Relaxed structures: Pmc21 AlInN2(100) [wurtzite (11-20)] on Pnnm CaBr2(110)

4 cells of AlInN2(100) on 3 of CaBr2(110), with [001] along [1-11]; the film is strained by +2.8% and −2.5% in the plane and −0.1% along its normal. The learned potential PET-MAD placed the film on the substrate, for up to three pairs of terminations. DFT then relaxed up to 6 Å on each side of the interface, with the rest of the substrate held and the rest of the film rigid, and the same atoms of each slab alone.

The interface (48 Al, 48 Br, 24 Ca, 48 In and 96 N atoms), relaxed in r2SCAN+rVV10:
264
Lattice="4.3331 9.5426 0 -8.6662 9.5426 0 0 0 50.4" pbc="T T F"
Br -4.334 9.337 6.763
Br -0.001 9.337 6.763
Br -4.334 18.88 6.763
Br -2.166 5.943 7.994
Br 2.167 5.943 7.994
Br -2.166 15.486 7.994
Ca -6.501 8.947 8.505
Ca -2.168 8.947 8.505
Ca 2.165 8.948 8.505
Ca 0.002 4.182 8.735
Ca -4.332 13.724 8.735
Ca 0.002 13.724 8.735
Br -6.496 11.882 9.059
Br -2.163 11.882 9.059
Br 2.17 11.882 9.059
Br -4.334 8.627 10.496
Br -0.001 8.627 10.496
Br -4.334 18.169 10.496
Br -0.001 4.705 11.492
Br -4.333 14.247 11.492
Br -0.001 14.247 11.492
Br -6.5 11.011 13.109
Br -2.167 11.011 13.109
Br 2.166 11.011 13.109
Ca -2.166 4.346 13.354
Ca -4.333 9.117 13.354
Ca 0 9.117 13.354
Ca -6.5 13.889 13.354
Ca -2.167 13.889 13.354
Ca -4.333 18.66 13.354
Br -6.5 7.224 13.598
Br -2.167 7.224 13.598
Br 2.167 7.224 13.598
Br 0 4.186 15.256
Br -4.333 13.729 15.256
Br 0 13.729 15.256
Br -4.333 9.49 16.218
Br 0 9.49 16.218
Br -4.333 19.032 16.218
Br -2.166 6.452 17.876
Br 2.166 6.452 17.876
Br -2.167 15.995 17.876
Ca 0 4.559 18.12
Ca -6.5 9.33 18.12
Ca -2.167 9.33 18.12
Ca 2.167 9.33 18.12
Ca -4.333 14.101 18.12
Ca 0 14.101 18.12
Br -2.167 2.665 18.365
Br -6.5 12.208 18.365
Br -2.166 12.208 18.365
Br 0.109 8.858 19.989
Br -4.372 9.014 19.958
Br -4.411 18.669 20.131
Br -3.979 4.575 20.832
Br -4.501 14.819 20.9
Br -0.008 5.099 21.223
Br -6.495 11.436 21.788
Ca -2.193 13.562 21.773
Br -1.808 10.852 21.995
Br -2.585 7.432 22.63
Ca -4.374 9.948 22.774
Ca -0.171 8.705 23.087
Ca -6.405 14.041 23.112
Ca 0.023 0.282 23.18
Ca -2.435 4.576 23.284
Br 1.528 10.966 23.424
Br 2.414 7.428 23.574
Br -6.296 8.157 23.653
Br -3.845 12.729 23.961
Br -0.93 14.595 23.991
Br -0.053 3.079 24.087
N -0.571 8.637 25.506
N -4.241 18.876 25.54
N -2.742 3.962 25.608
N -6.014 10.992 25.638
N -6.327 14.048 25.579
N -0.916 11.656 25.711
N -3.859 15.805 25.697
N -3.115 6.907 25.774
Al -6.748 9.363 25.841
Al 0.868 11.846 25.823
Al -4.946 17.215 25.847
Al -7.085 12.424 25.928
Al -4.528 14.169 25.911
Al -3.911 5.319 25.987
Al -1.599 10.066 26.024
Al -1.387 7.115 26.058
In -0.594 0.93 27.21
In -1.36 4.113 27.224
In 1.592 5.679 27.2
In 0.835 8.903 27.199
In -4.639 11.254 27.225
In -2.483 16.017 27.247
N 2.551 7.634 27.329
In -3.932 8.077 27.3
N 1.617 10.926 27.302
In -1.706 12.843 27.252
N 0.4 2.86 27.392
N -0.529 6.131 27.364
N -6.036 8.499 27.357
N -2.87 9.979 27.371
N -3.825 13.256 27.393
N -0.728 14.771 27.443
N -2.694 3.94 28.926
N -0.525 8.716 28.894
N -5.956 11.091 28.945
N -6.341 14.143 28.931
N -4.188 18.913 28.922
Al -3.978 5.324 29.006
N -3.074 6.975 28.967
Al -1.188 6.954 28.996
Al -6.633 9.341 28.979
Al -1.812 10.101 28.997
N -0.914 11.741 28.954
Al 0.972 11.726 28.963
Al -7.228 12.485 28.993
Al -4.452 14.11 28.991
N -3.806 15.868 28.962
Al -5.072 17.255 28.971
In -0.589 0.942 30.598
N 0.403 2.884 30.598
In -1.375 4.126 30.597
In 1.578 5.714 30.598
N -0.564 6.134 30.596
N 2.569 7.655 30.598
In -3.838 8.099 30.598
N -5.98 8.52 30.596
In 0.791 8.897 30.597
N -2.847 10.04 30.598
N 1.603 10.905 30.596
In -4.625 11.283 30.597
In -1.672 12.87 30.598
N -3.814 13.291 30.596
N -0.68 14.812 30.598
In -2.459 16.054 30.597
N -2.714 3.932 32.239
Al -3.985 5.335 32.239
Al -1.188 6.943 32.239
N -3.072 6.979 32.239
N -0.548 8.704 32.239
Al -6.605 9.329 32.239
N -8.489 9.364 32.239
Al -1.819 10.107 32.239
N -5.964 11.089 32.239
Al 0.978 11.715 32.239
N -0.906 11.75 32.239
Al -7.235 12.492 32.239
N -6.322 14.136 32.239
Al -4.438 14.1 32.239
N -3.797 15.861 32.239
Al -5.068 17.264 32.239
In -0.589 0.942 33.882
N 0.403 2.884 33.881
In -1.375 4.126 33.881
In 1.578 5.714 33.882
N -0.564 6.134 33.88
N 2.569 7.655 33.881
In -3.838 8.099 33.882
N -5.98 8.52 33.88
In 0.791 8.897 33.881
N -2.847 10.04 33.881
N 1.603 10.905 33.88
In -4.625 11.283 33.881
In -1.672 12.87 33.882
N -3.814 13.291 33.88
N -0.68 14.812 33.881
In -2.459 16.054 33.881
N -2.714 3.932 35.522
Al -3.985 5.335 35.523
Al -1.188 6.943 35.522
N -3.072 6.979 35.523
N -0.548 8.704 35.522
Al -6.605 9.329 35.522
N -8.489 9.364 35.523
Al -1.819 10.107 35.523
N -5.964 11.089 35.522
Al 0.978 11.715 35.522
N -0.906 11.75 35.523
Al -7.235 12.492 35.523
N -6.322 14.136 35.523
Al -4.438 14.1 35.522
N -3.797 15.861 35.522
Al -5.068 17.264 35.523
In -0.589 0.942 37.165
N 0.403 2.884 37.165
In -1.375 4.126 37.164
In 1.578 5.714 37.165
N -0.564 6.134 37.163
N 2.569 7.655 37.165
In -3.838 8.099 37.165
N -5.98 8.52 37.163
In 0.791 8.897 37.164
N -2.847 10.04 37.165
N 1.603 10.905 37.163
In -4.625 11.283 37.164
In -1.672 12.87 37.165
N -3.814 13.291 37.163
N -0.68 14.812 37.165
In -2.459 16.054 37.164
N -2.714 3.932 38.806
Al -3.985 5.335 38.806
Al -1.188 6.943 38.806
N -3.072 6.979 38.806
N -0.548 8.704 38.806
Al -6.605 9.329 38.806
N -8.489 9.364 38.806
Al -1.819 10.107 38.806
N -5.964 11.089 38.806
Al 0.978 11.715 38.806
N -0.906 11.75 38.806
Al -7.235 12.492 38.806
N -6.322 14.136 38.806
Al -4.438 14.1 38.806
N -3.797 15.861 38.806
Al -5.068 17.264 38.806
In -0.585 0.926 40.445
N 0.407 2.868 40.433
In -1.374 4.129 40.439
In 1.582 5.697 40.445
N -0.558 6.144 40.435
N 2.573 7.639 40.433
In -3.834 8.083 40.445
N -5.974 8.53 40.435
In 0.792 8.9 40.439
N -2.843 10.025 40.433
N 1.609 10.915 40.435
In -4.624 11.286 40.439
In -1.668 12.854 40.445
N -3.807 13.301 40.435
N -0.677 14.796 40.433
In -2.457 16.057 40.439
N -2.731 3.93 42.114
Al -4.008 5.311 42.098
N -3.067 6.937 42.116
Al -1.181 6.931 42.098
N -0.565 8.701 42.114
Al -6.598 9.316 42.098
Al -1.841 10.083 42.098
N -5.981 11.087 42.114
N -0.9 11.709 42.116
Al 0.985 11.702 42.098
Al -7.258 12.468 42.098
N -6.316 14.094 42.116
Al -4.431 14.087 42.098
N -3.815 15.858 42.114
Al -5.091 17.239 42.098
N -4.15 18.866 42.116
In -0.64 1.012 43.624
N 0.35 2.832 43.646
In -1.263 4.158 43.618
In 1.526 5.784 43.624
N -0.538 6.096 43.649
N 2.516 7.604 43.646
In -3.89 8.169 43.624
N -5.954 8.481 43.649
In 0.904 8.93 43.618
N -2.9 9.989 43.646
N 1.629 10.867 43.649
In -4.513 11.315 43.618
In -1.724 12.941 43.624
N -3.788 13.252 43.649
N -0.734 14.761 43.646
In -2.346 16.087 43.618

The strained slab of Pmc21 AlInN2(100) [wurtzite (11-20)] alone (48 Al, 48 In and 96 N atoms), relaxed in r2SCAN+rVV10:
192
Lattice="4.3331 9.5426 0 -8.6662 9.5426 0 0 0 32" pbc="T T F"
N -2.721 3.873 6.989
N -3.118 6.921 6.996
N -0.554 8.644 6.989
N -5.971 11.03 6.989
N -0.952 11.693 6.996
N -6.368 14.078 6.996
N -3.804 15.801 6.989
N -4.202 18.849 6.996
Al -3.758 5.294 7.31
Al -1.365 7.098 7.314
Al -6.782 9.484 7.314
Al -1.592 10.066 7.31
Al 0.801 11.869 7.314
Al -7.008 12.451 7.311
Al -4.615 14.255 7.314
Al -4.842 17.223 7.31
In -0.628 0.922 8.586
In -1.351 4.097 8.581
In 1.538 5.694 8.586
In -3.878 8.079 8.586
In 0.815 8.869 8.581
In -4.601 11.254 8.581
In -1.711 12.851 8.586
In -2.435 16.026 8.581
N 0.399 2.84 8.703
N -0.575 6.121 8.706
N 2.566 7.611 8.703
N -5.992 8.507 8.706
N -2.851 9.997 8.703
N 1.591 10.893 8.706
N -3.825 13.278 8.706
N -0.684 14.768 8.703
N -2.698 3.936 10.289
Al -3.975 5.323 10.336
N -3.089 6.979 10.292
Al -1.201 6.954 10.338
N -0.532 8.707 10.289
Al -6.618 9.339 10.338
N -8.505 9.365 10.292
Al -1.808 10.094 10.336
N -5.948 11.093 10.289
Al 0.965 11.725 10.338
N -0.922 11.75 10.292
Al -7.224 12.48 10.336
N -6.339 14.136 10.292
Al -4.451 14.111 10.338
N -3.782 15.864 10.289
Al -5.058 17.251 10.336
In -0.585 0.941 11.947
N 0.407 2.882 11.947
In -1.372 4.125 11.946
In 1.582 5.712 11.947
N -0.56 6.133 11.945
N 2.573 7.653 11.947
In -3.835 8.098 11.947
N -5.977 8.518 11.945
In 0.795 8.896 11.946
N -2.843 10.039 11.947
N 1.606 10.904 11.945
In -4.621 11.281 11.946
In -1.668 12.869 11.947
N -3.81 13.29 11.945
N -0.677 14.81 11.947
In -2.455 16.053 11.946
N -2.71 3.931 13.588
Al -3.981 5.334 13.588
Al -1.185 6.942 13.588
N -3.069 6.977 13.589
N -0.544 8.702 13.588
Al -6.601 9.327 13.588
N -8.485 9.363 13.589
Al -1.815 10.105 13.588
N -5.96 11.088 13.588
N -0.902 11.749 13.589
Al 0.982 11.713 13.588
Al -7.231 12.491 13.588
N -6.319 14.134 13.589
Al -4.435 14.099 13.588
N -3.794 15.859 13.588
Al -5.065 17.262 13.588
In -0.585 0.941 15.231
N 0.407 2.882 15.231
In -1.372 4.125 15.23
In 1.582 5.712 15.231
N -0.56 6.133 15.229
N 2.573 7.653 15.231
In -3.835 8.098 15.231
N -5.977 8.518 15.229
In 0.795 8.896 15.23
N -2.843 10.039 15.231
N 1.606 10.904 15.229
In -4.621 11.281 15.23
In -1.668 12.869 15.231
N -3.81 13.29 15.229
N -0.677 14.81 15.231
In -2.455 16.053 15.23
N -2.71 3.931 16.872
Al -3.981 5.334 16.872
Al -1.185 6.942 16.872
N -3.069 6.977 16.872
N -0.544 8.702 16.872
Al -6.601 9.327 16.872
N -8.485 9.363 16.872
Al -1.815 10.105 16.872
N -5.96 11.088 16.872
N -0.902 11.749 16.872
Al 0.982 11.713 16.872
Al -7.231 12.491 16.872
N -6.319 14.134 16.872
Al -4.435 14.099 16.872
N -3.794 15.859 16.872
Al -5.065 17.262 16.872
In -0.585 0.941 18.514
N 0.407 2.882 18.514
In -1.372 4.125 18.513
In 1.582 5.712 18.514
N -0.56 6.133 18.512
N 2.573 7.653 18.514
In -3.835 8.098 18.514
N -5.977 8.518 18.512
In 0.795 8.896 18.513
N -2.843 10.039 18.514
N 1.606 10.904 18.512
In -4.621 11.281 18.513
In -1.668 12.869 18.514
N -3.81 13.29 18.512
N -0.677 14.81 18.514
In -2.455 16.053 18.513
N -2.71 3.931 20.155
Al -3.981 5.334 20.155
Al -1.185 6.942 20.155
N -3.069 6.977 20.156
N -0.544 8.702 20.155
Al -6.601 9.327 20.155
N -8.485 9.363 20.156
Al -1.815 10.105 20.155
N -5.96 11.088 20.155
N -0.902 11.749 20.156
Al 0.982 11.713 20.155
Al -7.231 12.491 20.155
N -6.319 14.134 20.156
Al -4.435 14.099 20.155
N -3.794 15.859 20.155
Al -5.065 17.262 20.155
In -0.581 0.924 21.794
N 0.41 2.866 21.782
In -1.37 4.128 21.788
In 1.586 5.696 21.794
N -0.554 6.143 21.784
N 2.577 7.637 21.782
In -3.831 8.081 21.794
N -5.97 8.528 21.784
In 0.796 8.899 21.788
N -2.839 10.023 21.782
N 1.613 10.914 21.784
In -4.62 11.284 21.788
In -1.664 12.853 21.794
N -3.804 13.3 21.784
N -0.673 14.794 21.782
In -2.454 16.056 21.788
Al -4.004 5.31 23.447
Al -1.178 6.929 23.448
Al -6.594 9.315 23.448
Al -1.838 10.081 23.447
Al 0.989 11.7 23.448
Al -7.254 12.467 23.447
Al -4.428 14.086 23.448
Al -5.088 17.238 23.447
N -2.728 3.929 23.464
N -3.063 6.936 23.465
N -0.561 8.7 23.464
N -5.978 11.085 23.464
N -0.896 11.707 23.465
N -6.313 14.093 23.465
N -3.811 15.857 23.464
N -4.146 18.864 23.465
In -0.636 1.011 24.973
N 0.353 2.831 24.995
In -1.259 4.157 24.968
In 1.53 5.782 24.973
N -0.534 6.094 24.999
N 2.52 7.602 24.995
In -3.886 8.168 24.973
N -5.951 8.48 24.999
In 0.907 8.928 24.968
N -2.896 9.988 24.995
N 1.632 10.865 24.999
In -4.509 11.314 24.968
In -1.72 12.939 24.973
N -3.784 13.251 24.999
N -0.73 14.759 24.995
In -2.342 16.085 24.968

The interface (48 Al, 48 Br, 24 Ca, 48 In and 96 N atoms), relaxed in r2SCAN+rVV10:
264
Lattice="4.3331 9.5426 0 -8.6662 9.5426 0 0 0 51.2" pbc="T T F"
Br -4.334 9.337 6.803
Br -0.001 9.337 6.803
Br -4.334 18.88 6.803
Br -2.166 5.943 8.034
Br 2.167 5.943 8.034
Br -2.166 15.486 8.034
Ca -6.501 8.947 8.545
Ca -2.168 8.947 8.545
Ca 2.165 8.948 8.545
Ca 0.002 4.182 8.774
Ca -4.332 13.724 8.774
Ca 0.002 13.724 8.774
Br -6.496 11.882 9.098
Br -2.163 11.882 9.098
Br 2.17 11.882 9.098
Br -4.334 8.627 10.535
Br -0.001 8.627 10.535
Br -4.334 18.169 10.535
Br -0.001 4.705 11.532
Br -4.333 14.247 11.532
Br -0.001 14.247 11.532
Br -6.5 11.011 13.149
Br -2.167 11.011 13.149
Br 2.166 11.011 13.149
Ca -2.166 4.346 13.393
Ca -4.333 9.117 13.393
Ca 0 9.117 13.393
Ca -6.5 13.889 13.393
Ca -2.167 13.889 13.393
Ca -4.333 18.66 13.393
Br -6.5 7.224 13.637
Br -2.167 7.224 13.637
Br 2.167 7.224 13.637
Br 0 4.186 15.296
Br -4.333 13.729 15.296
Br 0 13.729 15.296
Br -4.333 9.49 16.257
Br 0 9.49 16.257
Br -4.333 19.032 16.257
Br -2.166 6.452 17.915
Br 2.166 6.452 17.915
Br -2.167 15.995 17.915
Ca 0 4.559 18.16
Ca -6.5 9.33 18.16
Ca -2.167 9.33 18.16
Ca 2.167 9.33 18.16
Ca -4.333 14.101 18.16
Ca 0 14.101 18.16
Br -2.167 2.665 18.404
Br -6.5 12.208 18.404
Br -2.166 12.208 18.404
Br -4.38 18.746 20.024
Br -0.016 9.709 20.068
Br -4.213 9.495 20.159
Br -0.396 14.08 20.871
Br -0.096 4.971 21.04
Br -4.132 13.62 21.003
Ca -2.103 11.544 21.413
Ca -2.401 3.474 21.934
Br -1.732 8.696 22.921
Br -6.96 9.407 23.198
Br 1.856 8.676 23.631
Br -0.116 11.85 23.631
Br -2.767 5.664 23.7
Br -1.943 15.377 23.745
Ca -0.021 6.447 23.801
Br -3.849 11.133 23.763
Br -6.032 14.692 23.825
Br -0.592 2.744 24.016
Ca -4.381 8.159 24.062
Ca -6.506 12.003 24.096
Ca -4.344 16.934 24.063
N -0.01 6.038 26.218
N -5.293 8.353 26.304
In 1.181 9.111 26.312
In 0.413 12.23 26.333
N -4.076 16.619 26.333
In -1.06 4.144 26.369
In -4.099 11.503 26.44
N -6.271 11.687 26.359
In -4.91 14.647 26.423
In -1.993 15.976 26.355
In -1.661 7.353 26.491
N -0.9 9.265 26.509
In -6.953 9.667 26.458
N -3.269 13.399 26.543
N -3.068 4.563 26.587
N 2.06 10.952 26.558
N 1.99 7.808 27.846
N -0.151 3.043 27.941
Al 1.029 6.191 27.861
N -8.477 9.595 27.914
N -3.44 10.189 27.938
Al -6.953 12.562 27.932
N -6.362 14.346 27.897
Al -4.793 17.379 27.93
Al -1.132 1.437 27.98
N -3.089 7.171 28.018
Al -4.345 8.545 27.958
Al -1.535 10.174 27.987
N -0.973 11.957 27.953
N -1.249 14.978 28.034
Al -3.695 5.396 28.07
Al -2.202 13.366 28.057
In -0.934 4.186 29.592
N 0.066 6.136 29.577
In -1.707 7.407 29.647
N -5.377 8.535 29.611
In 1.242 8.936 29.555
In -7.161 9.803 29.624
In -4.192 11.341 29.612
N -6.329 11.809 29.611
In 0.438 12.133 29.586
In -5.014 14.552 29.599
In -2.05 16.145 29.63
N -4.194 16.576 29.599
N -3.069 4.605 29.701
N -0.901 9.413 29.658
N 2.229 10.88 29.658
N -3.236 13.293 29.681
Al -1.098 1.446 31.258
N -0.185 3.089 31.259
Al -3.718 5.439 31.258
Al 1.069 6.217 31.258
N -3.077 7.2 31.258
N 1.981 7.861 31.259
Al -4.348 8.603 31.258
N -8.493 9.585 31.258
N -3.435 10.246 31.259
Al -1.551 10.211 31.258
N -0.91 11.971 31.258
Al -6.967 12.596 31.258
Al -2.181 13.374 31.258
N -6.326 14.357 31.258
N -1.269 15.017 31.259
Al -4.801 17.367 31.258
In -0.951 4.21 32.901
N -3.093 4.63 32.899
N 0.04 6.151 32.901
In -1.738 7.394 32.9
N -5.376 8.537 32.901
In 1.215 8.981 32.901
N -0.926 9.402 32.899
In -7.154 9.779 32.9
N 2.207 10.922 32.901
In -4.201 11.367 32.901
N -6.343 11.787 32.899
In 0.429 12.165 32.9
N -3.209 13.308 32.901
In -4.988 14.55 32.9
In -2.034 16.138 32.901
N -4.176 16.558 32.899
Al -1.098 1.446 34.542
N -0.185 3.089 34.542
Al -3.718 5.439 34.541
Al 1.069 6.217 34.542
N -3.077 7.2 34.541
N 1.981 7.861 34.542
Al -4.348 8.603 34.542
N -8.493 9.585 34.541
N -3.435 10.246 34.542
Al -1.551 10.211 34.541
N -0.91 11.971 34.541
Al -6.967 12.596 34.541
Al -2.181 13.374 34.542
N -6.326 14.357 34.541
N -1.269 15.017 34.542
Al -4.801 17.367 34.541
In -0.951 4.21 36.184
N -3.093 4.63 36.182
N 0.04 6.151 36.184
In -1.738 7.394 36.183
N -5.376 8.537 36.184
In 1.215 8.981 36.184
N -0.926 9.402 36.182
In -7.154 9.779 36.183
N 2.207 10.922 36.184
In -4.201 11.367 36.184
N -6.343 11.787 36.182
In 0.429 12.165 36.183
N -3.209 13.308 36.184
In -4.988 14.55 36.183
In -2.034 16.138 36.184
N -4.176 16.558 36.182
Al -1.098 1.446 37.825
N -0.185 3.089 37.826
Al -3.718 5.439 37.825
Al 1.069 6.217 37.825
N -3.077 7.2 37.825
N 1.981 7.861 37.826
Al -4.348 8.603 37.825
N -8.493 9.585 37.825
N -3.435 10.246 37.826
Al -1.551 10.211 37.825
N -0.91 11.971 37.825
Al -6.967 12.596 37.825
Al -2.181 13.374 37.825
N -6.326 14.357 37.825
N -1.269 15.017 37.826
Al -4.801 17.367 37.825
In -0.951 4.21 39.468
N -3.093 4.63 39.466
N 0.04 6.151 39.468
In -1.738 7.394 39.467
N -5.376 8.537 39.468
In 1.215 8.981 39.468
N -0.926 9.402 39.466
In -7.154 9.779 39.467
N 2.207 10.922 39.468
In -4.201 11.367 39.468
N -6.343 11.787 39.466
In 0.429 12.165 39.467
N -3.209 13.308 39.468
In -4.988 14.55 39.467
In -2.034 16.138 39.468
N -4.176 16.558 39.466
Al -1.091 1.436 41.072
N -0.206 3.094 41.121
Al -3.732 5.451 41.069
Al 1.075 6.207 41.072
N -3.061 7.205 41.123
N 1.961 7.866 41.121
Al -4.341 8.592 41.072
N -8.477 9.591 41.123
Al -1.566 10.222 41.069
N -3.456 10.251 41.121
N -0.894 11.976 41.123
Al -6.982 12.608 41.069
Al -2.175 13.364 41.072
N -6.311 14.362 41.123
N -1.289 15.022 41.121
Al -4.816 17.379 41.069
N -3.104 4.609 42.702
N 0.028 6.103 42.709
N -5.388 8.488 42.709
N -0.937 9.38 42.702
N 2.194 10.874 42.709
N -6.354 11.765 42.702
N -3.222 13.26 42.709
N -4.187 16.537 42.702
In -0.995 4.187 42.829
In -1.716 7.361 42.828
In 1.172 8.958 42.829
In -7.132 9.747 42.828
In -4.245 11.344 42.829
In 0.451 12.132 42.828
In -4.966 14.518 42.828
In -2.078 16.115 42.829
Al -0.875 1.395 44.088
Al -3.899 5.585 44.082
Al 1.292 6.167 44.088
Al -4.125 8.552 44.088
Al -1.733 10.356 44.082
Al -7.149 12.742 44.082
Al -1.958 13.324 44.088
Al -4.983 17.513 44.082
N -0.233 3.02 44.405
N -3.091 7.13 44.41
N 1.933 7.791 44.405
N -8.507 9.516 44.41
N -3.483 10.177 44.405
N -0.924 11.902 44.41
N -6.341 14.287 44.41
N -1.316 14.948 44.405

The strained slab of Pmc21 AlInN2(100) [wurtzite (11-20)] alone (48 Al, 48 In and 96 N atoms), relaxed in r2SCAN+rVV10:
192
Lattice="4.3331 9.5426 0 -8.6662 9.5426 0 0 0 32" pbc="T T F"
In -0.993 4.269 7.008
N -3.059 4.59 7.004
N -0.026 6.109 7.013
In -1.648 7.428 7.012
N -5.442 8.494 7.013
In 1.174 9.04 7.009
N -0.893 9.362 7.004
In -7.064 9.813 7.012
N 2.141 10.88 7.013
In -4.243 11.426 7.008
N -6.309 11.747 7.004
In 0.519 12.199 7.012
N -3.276 13.265 7.013
In -4.898 14.585 7.012
In -2.076 16.197 7.008
N -4.142 16.519 7.004
N -0.178 3.045 8.534
N -3.103 7.198 8.535
N 1.989 7.816 8.534
N -8.52 9.584 8.535
N -3.427 10.202 8.534
N -0.937 11.97 8.535
N -6.353 14.355 8.535
N -1.261 14.973 8.534
Al -1.127 1.425 8.553
Al -3.708 5.425 8.551
Al 1.04 6.196 8.553
Al -4.377 8.582 8.553
Al -1.542 10.197 8.551
Al -6.958 12.582 8.551
Al -2.21 13.353 8.553
Al -4.791 17.353 8.551
In -0.945 4.196 10.197
N -3.086 4.645 10.225
N 0.044 6.14 10.229
In -1.739 7.401 10.202
N -5.372 8.525 10.229
In 1.222 8.967 10.197
N -0.919 9.416 10.225
In -7.156 9.787 10.201
N 2.211 10.911 10.229
In -4.194 11.353 10.197
N -6.336 11.802 10.225
In 0.427 12.172 10.201
N -3.205 13.297 10.229
In -4.989 14.558 10.201
In -2.028 16.124 10.197
N -4.169 16.573 10.225
Al -1.097 1.45 11.848
N -0.184 3.093 11.848
Al -3.717 5.443 11.848
Al 1.07 6.221 11.848
N -3.076 7.204 11.848
N 1.982 7.864 11.848
Al -4.347 8.607 11.848
N -8.492 9.589 11.848
Al -1.55 10.215 11.848
N -3.434 10.25 11.848
N -0.909 11.975 11.848
Al -6.966 12.6 11.848
Al -2.18 13.378 11.848
N -6.325 14.361 11.848
N -1.268 15.021 11.848
Al -4.8 17.372 11.848
In -0.95 4.214 13.49
N -3.092 4.634 13.488
N 0.041 6.155 13.49
In -1.737 7.397 13.489
N -5.375 8.54 13.49
In 1.216 8.985 13.49
N -0.925 9.405 13.488
In -7.153 9.783 13.489
N 2.208 10.926 13.49
In -4.2 11.371 13.49
N -6.342 11.791 13.488
In 0.43 12.169 13.489
N -3.208 13.312 13.49
In -4.987 14.554 13.489
In -2.033 16.142 13.49
N -4.175 16.562 13.488
Al -1.097 1.45 15.131
N -0.184 3.093 15.132
Al -3.717 5.443 15.131
Al 1.07 6.221 15.131
N -3.076 7.204 15.131
N 1.982 7.864 15.132
Al -4.347 8.607 15.131
N -8.492 9.589 15.131
Al -1.55 10.215 15.131
N -3.434 10.25 15.132
N -0.909 11.975 15.131
Al -6.966 12.6 15.131
Al -2.18 13.378 15.131
N -6.325 14.361 15.131
N -1.268 15.021 15.132
Al -4.8 17.372 15.131
In -0.95 4.214 16.774
N -3.092 4.634 16.772
N 0.041 6.155 16.774
In -1.737 7.397 16.773
N -5.375 8.54 16.774
In 1.216 8.985 16.774
N -0.925 9.405 16.772
In -7.153 9.783 16.773
N 2.208 10.926 16.774
In -4.2 11.371 16.774
N -6.342 11.791 16.772
In 0.43 12.169 16.773
N -3.208 13.312 16.774
In -4.987 14.554 16.773
In -2.033 16.142 16.774
N -4.175 16.562 16.772
Al -1.097 1.45 18.415
N -0.184 3.093 18.415
Al -3.717 5.443 18.415
Al 1.07 6.221 18.415
N -3.076 7.204 18.415
N 1.982 7.864 18.415
Al -4.347 8.607 18.415
N -8.492 9.589 18.415
Al -1.55 10.215 18.415
N -3.434 10.25 18.415
N -0.909 11.975 18.415
Al -6.966 12.6 18.415
Al -2.18 13.378 18.415
N -6.325 14.361 18.415
N -1.268 15.021 18.415
Al -4.8 17.372 18.415
In -0.95 4.214 20.057
N -3.092 4.634 20.055
N 0.041 6.155 20.057
In -1.737 7.397 20.056
N -5.375 8.54 20.057
In 1.216 8.985 20.057
N -0.925 9.405 20.055
In -7.153 9.783 20.056
N 2.208 10.926 20.057
In -4.2 11.371 20.057
N -6.342 11.791 20.055
In 0.43 12.169 20.056
N -3.208 13.312 20.057
In -4.987 14.554 20.056
In -2.033 16.142 20.057
N -4.175 16.562 20.055
Al -1.09 1.44 21.662
N -0.205 3.098 21.711
Al -3.731 5.455 21.659
Al 1.076 6.211 21.662
N -3.06 7.209 21.712
N 1.962 7.87 21.711
Al -4.34 8.597 21.662
N -8.476 9.595 21.712
Al -1.565 10.226 21.659
N -3.455 10.255 21.711
N -0.893 11.98 21.712
Al -6.981 12.612 21.659
Al -2.174 13.368 21.662
N -6.31 14.366 21.712
N -1.288 15.026 21.711
Al -4.815 17.383 21.659
N -3.103 4.613 23.291
N 0.029 6.107 23.298
N -5.387 8.492 23.298
N -0.936 9.384 23.291
N 2.195 10.878 23.298
N -6.353 11.77 23.291
N -3.221 13.264 23.298
N -4.186 16.541 23.291
In -0.994 4.191 23.418
In -1.715 7.365 23.418
In 1.173 8.962 23.418
In -7.131 9.751 23.418
In -4.244 11.348 23.418
In 0.452 12.136 23.418
In -4.965 14.522 23.418
In -2.077 16.119 23.418
Al -0.874 1.399 24.678
Al -3.898 5.589 24.672
Al 1.293 6.171 24.678
Al -4.124 8.556 24.678
Al -1.732 10.36 24.672
Al -7.148 12.746 24.672
Al -1.957 13.328 24.678
Al -4.982 17.517 24.672
N -0.232 3.024 24.994
N -3.09 7.134 25
N 1.935 7.795 24.994
N -8.506 9.52 25
N -3.482 10.181 24.994
N -0.923 11.906 25
N -6.34 14.291 25
N -1.315 14.952 24.994
